Relaxed crystal structures

LaCu3Mn4O12 (Im-3), relaxed in r2SCAN:
{"group": "Im-3", "cell": {"a": 7.295}, "sites": [["La", "2a", 0, 0, 0], ["Cu", "6b", 0, 0.5, 0.5], ["Mn", "8c", 0.25, 0.25, 0.25], ["O", "24g", 0, 0.1819, 0.3027]]}

LaNi3Mn4O12 (Im-3), relaxed in r2SCAN:
{"group": "Im-3", "cell": {"a": 7.305}, "sites": [["La", "2a", 0, 0, 0], ["Ni", "6b", 0, 0.5, 0.5], ["Mn", "8c", 0.25, 0.25, 0.25], ["O", "24g", 0, 0.186, 0.3026]]}

Sr2LaFe3O9 (P-3m1), relaxed in r2SCAN:
{"group": "P-3m1", "cell": {"a": 5.457, "c": 6.692}, "sites": [["La", "1a", 0, 0, 0], ["Sr", "2d", "1/3", "2/3", 0.6652], ["Fe", "1b", 0, 0, 0.5], ["Fe", "2d", "1/3", "2/3", 0.1709], ["O", "3e", 0.5, 0, 0], ["O", "6i", 0.1659, 0.8341, 0.3254]]}

LaCu3Mn4O11 (Cm), relaxed in r2SCAN:
{"group": "Cm", "cell": {"a": 10.255, "b": 7.511, "c": 7.269, "beta": 135.12}, "sites": [["La", "2a", 0, 0, 0], ["Cu", "2a", 0.0108, 0, 0.5073], ["Cu", "2a", 0.5003, 0, 0.4899], ["Cu", "2a", 0.5007, 0, -0.0069], ["Mn", "4b", 0.2525, 0.26, -0.0018], ["Mn", "4b", 0.2536, 0.2509, 0.4965], ["O", "2a", 0.1887, 0, 0.4942], ["O", "2a", 0.8404, 0, 0.5328], ["O", "2a", 0.8269, 0, 0.1261], ["O", "4b", 0.2991, 0.1745, 0.289], ["O", "4b", 0.6975, 0.1809, 0.6921], ["O", "4b", 0.0026, 0.2994, 0.8161], ["O", "4b", -0.0004, 0.3078, 0.1746]]}

LaNi4Mn3O12 (Im-3), relaxed in r2SCAN:
{"group": "Im-3", "cell": {"a": 7.287}, "sites": [["La", "2a", 0, 0, 0], ["Mn", "6b", 0, 0.5, 0.5], ["Ni", "8c", 0.25, 0.25, 0.25], ["O", "24g", 0, 0.1805, 0.3101]]}

LaCu3Mn4O12 (P-1), relaxed in r2SCAN:
{"group": "P-1", "cell": {"a": 6.341, "b": 6.356, "c": 6.356, "alpha": 110.25, "beta": 109.53, "gamma": 109.22}, "sites": [["La", "1a", 0, 0, 0], ["Cu", "1g", 0, 0.5, 0.5], ["Mn", "1f", 0.5, 0, 0.5], ["Cu", "1e", 0.5, 0.5, 0], ["Cu", "1h", 0.5, 0.5, 0.5], ["Mn", "1d", 0.5, 0, 0], ["Mn", "1c", 0, 0.5, 0], ["Mn", "1b", 0, 0, 0.5], ["O", "2i", 0.4853, 0.2949, 0.1703], ["O", "2i", 0.1717, 0.4935, 0.2975], ["O", "2i", 0.2984, 0.1654, 0.4883], ["O", "2i", 0.123, 0.3019, 0.8226], ["O", "2i", 0.8204, 0.1231, 0.3047], ["O", "2i", 0.3058, 0.8228, 0.1263]]}

LaCu3Mn4O12 (P1), relaxed in r2SCAN:
{"group": "P1", "cell": {"a": 4.921, "b": 4.979, "c": 10.356, "alpha": 88.06, "beta": 77.2, "gamma": 61.64}, "sites": [["La", "1a", 0, 0, 0], ["Cu", "1a", 0.2191, 0.3763, 0.1927], ["Cu", "1a", 0.2714, 0.8778, 0.5722], ["Cu", "1a", 0.9968, 0.48, 0.5162], ["Mn", "1a", 0.4496, 0.2872, 0.7666], ["Mn", "1a", 0.5006, 0.7227, 0.3049], ["Mn", "1a", 0.774, 0.6307, 0.7781], ["Mn", "1a", 0.8208, 0.0671, 0.324], ["O", "1a", 0.0543, 0.3837, 0.8808], ["O", "1a", 0.1037, 0.7796, 0.4229], ["O", "1a", 0.1729, 0.5742, 0.6628], ["O", "1a", 0.2138, 0.9964, 0.2047], ["O", "1a", 0.448, 0.0498, 0.4153], ["O", "1a", 0.4495, 0.5788, 0.8789], ["O", "1a", 0.5261, 0.9286, 0.6738], ["O", "1a", 0.604, 0.3593, 0.205], ["O", "1a", 0.6522, 0.9891, 0.8812], ["O", "1a", 0.7431, 0.4284, 0.412], ["O", "1a", 0.8293, 0.2984, 0.6692], ["O", "1a", 0.8471, 0.7561, 0.2048]]}

LaNi3Mn4O12 (P1), relaxed in r2SCAN:
{"group": "P1", "cell": {"a": 4.917, "b": 4.995, "c": 10.461, "alpha": 89.87, "beta": 75.85, "gamma": 60.4}, "sites": [["La", "1a", 0, 0, 0], ["Ni", "1a", 0.1888, 0.4025, 0.1972], ["Ni", "1a", 0.2856, 0.8612, 0.5732], ["Ni", "1a", 0.9968, 0.5049, 0.5123], ["Mn", "1a", 0.494, 0.2535, 0.7583], ["Mn", "1a", 0.466, 0.7681, 0.3073], ["Mn", "1a", 0.816, 0.5941, 0.7732], ["Mn", "1a", 0.7816, 0.1156, 0.33], ["O", "1a", 0.0863, 0.3486, 0.8728], ["O", "1a", 0.0723, 0.8256, 0.4227], ["O", "1a", 0.215, 0.5399, 0.6596], ["O", "1a", 0.2036, 1.0255, 0.2048], ["O", "1a", 0.4033, 0.1096, 0.4225], ["O", "1a", 0.4691, 0.5621, 0.8724], ["O", "1a", 0.5903, 0.8745, 0.6601], ["O", "1a", 0.5701, 0.3954, 0.2092], ["O", "1a", 0.6864, 0.965, 0.8728], ["O", "1a", 0.6918, 0.4935, 0.4217], ["O", "1a", 0.8796, 0.2525, 0.6597], ["O", "1a", 0.8334, 0.7947, 0.2076]]}
